Relaxed structures: Pm-3m ZrRu(100) on Fm-3m Cu(100)

5 cells of ZrRu(100) on 8 of Cu(100), with [02-1] along [001]; the film is strained by −1.9% and −1.9% in the plane and +1.0% along its normal. The learned potential PET-MAD placed the film on the substrate, for up to three pairs of terminations. DFT then relaxed up to 6 Å on each side of the interface, with the rest of the substrate held and the rest of the film rigid, and the same atoms of each slab alone.

The interface (56 Cu, 20 Ru and 20 Zr atoms), relaxed in r2SCAN+rVV10:
96
Lattice="5.0479 5.0479 0 -5.0479 5.0479 0 0 0 38.4" pbc="T T F"
Cu 0 2.523 7.27
Cu -2.524 5.047 7.27
Cu 0 5.047 7.27
Cu 2.524 5.047 7.27
Cu -2.524 7.571 7.27
Cu 0 7.571 7.27
Cu 2.524 7.571 7.27
Cu 0 10.095 7.27
Cu 1.261 1.261 8.988
Cu -1.263 3.784 8.988
Cu 1.261 3.784 8.988
Cu 3.785 3.785 8.988
Cu -1.263 6.308 8.988
Cu 1.261 6.308 8.988
Cu 3.785 6.308 8.988
Cu 1.261 8.832 8.988
Cu 0.001 0.001 10.765
Cu -2.523 2.525 10.765
Cu 0.001 2.525 10.765
Cu 2.525 2.525 10.765
Cu -2.523 5.049 10.765
Cu 0.001 5.049 10.765
Cu 2.525 5.049 10.765
Cu 0.001 7.573 10.765
Cu -1.262 1.262 12.519
Cu 1.262 1.262 12.519
Cu -3.786 3.786 12.519
Cu -1.262 3.786 12.519
Cu 1.262 3.786 12.519
Cu 3.786 3.786 12.519
Cu -1.262 6.31 12.519
Cu 1.262 6.31 12.519
Cu -0.001 2.525 14.311
Cu -2.524 5.049 14.269
Cu 2.522 5.046 14.269
Cu -0.009 5.079 14.295
Cu -2.492 7.581 14.295
Cu -0.001 7.57 14.314
Cu 2.492 7.563 14.295
Cu 0.009 10.064 14.295
Cu -1.327 3.826 16.006
Cu 1.297 3.851 16.009
Cu 3.748 6.244 16.001
Cu -3.72 6.277 16.004
Cu 1.216 6.321 16.159
Cu -1.247 6.354 16.164
Cu -1.22 8.815 16.158
Cu 1.248 8.789 16.153
Cu -0.007 2.523 17.488
Cu 0.085 0.106 17.842
Cu -2.424 2.436 17.847
Cu 2.411 2.609 17.863
Cu -0.087 4.941 17.868
Cu -2.527 5.047 17.851
Cu 2.533 5.044 17.851
Cu 0.008 7.578 18.137
Ru 0.035 2.524 19.864
Ru -3.083 3.591 19.889
Ru 4.008 4.459 19.885
Ru 1.098 5.646 19.883
Ru -1.896 6.5 19.879
Zr 2.039 3.522 21.215
Zr -0.964 4.532 21.22
Zr -4.019 5.565 21.217
Zr 3.072 6.576 21.221
Zr 0.03 7.574 21.294
Ru 0.032 2.524 22.993
Ru -2.995 3.538 23
Ru 4.066 4.547 22.999
Ru 1.045 5.551 22.999
Ru -1.99 6.559 22.998
Zr 2.05 3.534 24.555
Zr -0.978 4.544 24.557
Zr -4.007 5.554 24.556
Zr 3.06 6.564 24.557
Zr 0.031 7.573 24.576
Ru 0.032 2.525 26.234
Ru -2.997 3.534 26.234
Ru 4.07 4.544 26.234
Ru 1.041 5.553 26.234
Ru -1.988 6.563 26.234
Zr 2.053 3.536 27.875
Zr -0.976 4.546 27.875
Zr -4.004 5.556 27.875
Zr 3.063 6.565 27.875
Zr 0.034 7.575 27.875
Ru 0.032 2.523 29.574
Ru -2.997 3.533 29.574
Ru 4.07 4.542 29.574
Ru 1.041 5.552 29.574
Ru -1.988 6.562 29.574
Zr 2.053 3.541 31.191
Zr -0.976 4.551 31.191
Zr -4.005 5.56 31.191
Zr 3.062 6.57 31.191
Zr 0.034 7.579 31.191

The strained slab of Pm-3m ZrRu(100) alone (20 Ru and 20 Zr atoms), relaxed in r2SCAN+rVV10:
40
Lattice="5.0479 5.0479 0 -5.0479 5.0479 0 0 0 25.6" pbc="T T F"
Ru 0.028 2.523 7.208
Ru -3.001 3.535 7.207
Ru 4.064 4.544 7.207
Ru 1.037 5.55 7.207
Ru -1.995 6.56 7.208
Zr 2.047 3.533 8.513
Zr -0.982 4.544 8.513
Zr -4.013 5.552 8.515
Zr 3.054 6.563 8.51
Zr 0.027 7.571 8.507
Ru 0.026 2.525 10.275
Ru -3.003 3.534 10.272
Ru 4.064 4.544 10.272
Ru 1.036 5.553 10.272
Ru -1.993 6.563 10.273
Zr 2.046 3.536 11.827
Zr -0.983 4.546 11.826
Zr -4.012 5.555 11.827
Zr 3.055 6.565 11.825
Zr 0.027 7.574 11.825
Ru 0.026 2.526 13.504
Ru -3.003 3.536 13.504
Ru 4.064 4.545 13.504
Ru 1.035 5.555 13.504
Ru -1.993 6.564 13.504
Zr 2.047 3.538 15.145
Zr -0.981 4.547 15.145
Zr -4.01 5.557 15.145
Zr 3.057 6.566 15.145
Zr 0.028 7.576 15.145
Ru 0.026 2.525 16.844
Ru -3.003 3.534 16.844
Ru 4.064 4.544 16.844
Ru 1.035 5.553 16.844
Ru -1.993 6.563 16.844
Zr 2.047 3.542 18.461
Zr -0.982 4.552 18.461
Zr -4.011 5.561 18.461
Zr 3.057 6.571 18.461
Zr 0.028 7.58 18.461

The interface (56 Cu, 20 Ru and 20 Zr atoms), relaxed in r2SCAN+rVV10:
96
Lattice="5.0479 5.0479 0 -5.0479 5.0479 0 0 0 38.4" pbc="T T F"
Cu 0 2.523 7.152
Cu -2.524 5.047 7.152
Cu 0 5.047 7.152
Cu 2.524 5.047 7.152
Cu -2.524 7.571 7.152
Cu 0 7.571 7.152
Cu 2.524 7.571 7.152
Cu 0 10.095 7.152
Cu 1.261 1.261 8.87
Cu -1.263 3.784 8.87
Cu 1.261 3.784 8.87
Cu 3.785 3.785 8.87
Cu -1.263 6.308 8.87
Cu 1.261 6.308 8.87
Cu 3.785 6.308 8.87
Cu 1.261 8.832 8.87
Cu 0.001 0.001 10.648
Cu -2.523 2.525 10.648
Cu 0.001 2.525 10.648
Cu 2.525 2.525 10.648
Cu -2.523 5.049 10.648
Cu 0.001 5.049 10.648
Cu 2.525 5.049 10.648
Cu 0.001 7.573 10.648
Cu -1.262 1.262 12.402
Cu 1.262 1.262 12.402
Cu -3.786 3.786 12.402
Cu -1.262 3.786 12.402
Cu 1.262 3.786 12.402
Cu 3.786 3.786 12.402
Cu -1.262 6.31 12.402
Cu 1.262 6.31 12.402
Cu 0 0.001 14.167
Cu -2.523 2.525 14.162
Cu -0.014 2.541 14.165
Cu 0 5.046 14.17
Cu 2.506 5.034 14.165
Cu -2.505 5.061 14.165
Cu -2.524 7.57 14.162
Cu 0.014 7.553 14.165
Cu 1.27 1.299 15.9
Cu -3.746 3.781 15.896
Cu 3.748 6.319 15.897
Cu -1.268 8.794 15.893
Cu -1.255 3.824 15.989
Cu 1.223 3.788 15.985
Cu -1.223 6.299 15.984
Cu 1.256 6.269 15.981
Cu 5.045 5.046 17.516
Cu -0.079 2.461 17.74
Cu 2.584 4.968 17.723
Cu -2.586 5.127 17.741
Cu -2.516 7.57 17.685
Cu 0.079 7.631 17.723
Cu 2.519 7.572 17.686
Cu 0.009 5.046 17.921
Zr 1.157 3.129 20.023
Zr -1.864 3.913 20.02
Zr 1.956 6.16 20.029
Zr -1.091 6.951 20.025
Zr -4.994 5.031 20.088
Ru -0.955 1.992 21.709
Ru 3.085 4.037 21.708
Ru 0.043 5.037 21.733
Ru -3 6.033 21.71
Ru 1.041 8.077 21.71
Zr 1.049 3.013 23.362
Zr -1.979 4.028 23.363
Zr -5.006 5.035 23.365
Zr 2.065 6.041 23.362
Zr -0.963 7.056 23.362
Ru -0.964 2.006 24.994
Ru 3.072 4.027 24.994
Ru 0.043 5.035 24.99
Ru -2.986 6.042 24.994
Ru 1.05 8.063 24.994
Zr 1.053 3.016 26.673
Zr -1.976 4.025 26.673
Zr -5.005 5.035 26.673
Zr 2.062 6.044 26.673
Zr -0.966 7.054 26.673
Ru -0.967 2.002 28.246
Ru 3.071 4.021 28.246
Ru 0.042 5.03 28.246
Ru -2.986 6.04 28.246
Ru 1.052 8.059 28.246
Zr 1.052 3.008 29.995
Zr -1.976 4.018 29.995
Zr -5.005 5.028 29.995
Zr 2.062 6.037 29.995
Zr -0.967 7.047 29.995
Ru -0.966 1.998 31.291
Ru 3.072 4.017 31.291
Ru 0.043 5.026 31.291
Ru -2.985 6.036 31.291
Ru 1.053 8.055 31.291

The strained slab of Pm-3m ZrRu(100) alone (20 Ru and 20 Zr atoms), relaxed in r2SCAN+rVV10:
40
Lattice="5.0479 5.0479 0 -5.0479 5.0479 0 0 0 25.6" pbc="T T F"
Zr 1.059 3.018 7.234
Zr -1.969 4.027 7.235
Zr -4.998 5.037 7.234
Zr 2.069 6.046 7.234
Zr -0.959 7.056 7.235
Ru -0.961 2.006 8.78
Ru 3.077 4.025 8.78
Ru 0.048 5.034 8.78
Ru -2.981 6.044 8.78
Ru 1.057 8.063 8.78
Zr 1.057 3.015 10.502
Zr -1.971 4.025 10.503
Zr -5 5.034 10.503
Zr 2.067 6.044 10.503
Zr -0.962 7.054 10.503
Ru -0.962 2.006 12.101
Ru 3.076 4.025 12.101
Ru 0.048 5.035 12.101
Ru -2.981 6.044 12.101
Ru 1.057 8.063 12.101
Zr 1.057 3.016 13.798
Zr -1.972 4.026 13.798
Zr -5.001 5.035 13.798
Zr 2.066 6.045 13.798
Zr -0.962 7.054 13.798
Ru -0.963 2.002 15.37
Ru 3.075 4.021 15.37
Ru 0.046 5.031 15.37
Ru -2.982 6.04 15.37
Ru 1.056 8.06 15.37
Zr 1.056 3.009 17.119
Zr -1.972 4.019 17.119
Zr -5.001 5.028 17.119
Zr 2.066 6.038 17.119
Zr -0.963 7.047 17.119
Ru -0.962 1.998 18.415
Ru 3.076 4.017 18.415
Ru 0.047 5.027 18.415
Ru -2.981 6.037 18.415
Ru 1.057 8.056 18.415
